Relaxed surfaces of Rh2Te6O15 (R-3)

Miller indices refer to the conventional cell with roughly a = 15.7 Å, c = 9.6 Å. A slab's termination, or an adsorbate's site, needn't be the most stable one. Unless it was free, the lattice is the bulk crystal's, which may come from another functional.

A (02-21) slab (60 O, 8 Rh and 24 Te atoms), relaxed in r2SCAN+rVV10 with the first 38 atoms held:
92
Lattice="10.8277 0 0 0.147 10.8267 0 0 0 27.6187" pbc="T T F"
O 9.836 9.299 11.788
O 6.571 1.49 11.862
O 1.386 4.009 11.875
O 4.274 6.828 11.908
O 6.993 6.188 12.229
O 1.69 10.157 12.23
O 9.503 4.625 12.346
O 4.028 0.79 12.423
O 4.716 4.112 12.517
O 6.368 9.603 12.507
O 10.179 1.147 12.64
O 0.868 6.56 12.583
O 7.394 3.516 12.965
O 9.03 7.302 13.01
O 3.698 8.945 13.025
Te 8.21 5.415 13.497
Te 2.974 10.693 13.537
Te 5.656 3.014 13.72
Te 0.112 7.843 13.793
Te 5.596 8.469 13.826
Te 10.733 2.472 13.898
Te 8.179 0.071 14.122
Te 2.734 5.619 14.081
O 2.01 7.368 14.594
O 7.505 9.011 14.608
O 8.994 1.97 14.653
O 6.21 4.339 14.979
O 4.84 9.753 15.036
O 0.845 1.374 15.102
O 10.167 6.71 15.112
O 1.533 4.696 15.195
O 6.886 0.861 15.273
O 4.018 6.156 15.389
O 9.542 10.125 15.39
O 4.175 1.477 15.744
O 1.434 9.484 15.711
O 9.818 3.996 15.757
O 6.699 7.014 15.831
O 5.014 5.871 7.374
O 6.27 0.74 7.511
Te 5.442 7.367 8.312
Te 5.602 2.265 8.456
Te 7.97 0.116 8.704
Te 2.693 5.348 8.77
O 7.481 2.033 9.102
O 1.837 3.573 9.089
O 3.639 7.313 9.137
O 4.659 1.368 9.755
O 6.323 6.687 9.801
O 6.962 10.027 9.817
O 3.99 4.621 9.952
O 1.542 6.221 9.992
O 9.157 0.666 10.134
O 6.547 3.876 10.289
O 4.451 9.379 10.318
O 0.945 1.552 10.383
O 9.662 6.776 10.359
Te 2.319 2.769 10.777
Te 3.221 8.142 11.006
Rh 5.408 0.002 11.112
Te 7.841 2.705 11.078
Rh 5.475 5.39 11.099
Rh 10.786 0.058 11.183
Rh 0.115 5.461 11.184
Te 8.545 7.995 11.222
Rh 5.446 0.025 16.435
Rh 5.602 5.428 16.435
Te 7.99 8.317 16.397
Rh 0.086 0.096 16.52
Te 8.547 2.781 16.54
Rh 0.153 5.483 16.507
Te 2.487 8.17 16.613
Te 3.241 2.716 16.841
O 4.616 3.934 17.236
O 9.841 1.61 17.33
O 1.257 6.934 17.301
O 6.874 9.537 17.26
O 7.231 4.82 17.484
O 4.166 10.091 17.627
O 1.57 0.864 17.667
O 9.573 6.286 17.801
O 10.212 9.625 17.818
O 0.902 4.118 17.864
O 3.724 1.913 18.53
O 8.907 3.453 18.517
O 2.069 8.999 18.481
Te 2.868 0.138 18.849
Te 8.419 5.37 18.915
Te 10.786 3.221 19.162
Te 0.266 8.946 19.307
O 10.118 4.746 20.107
O 0.694 10.442 20.244
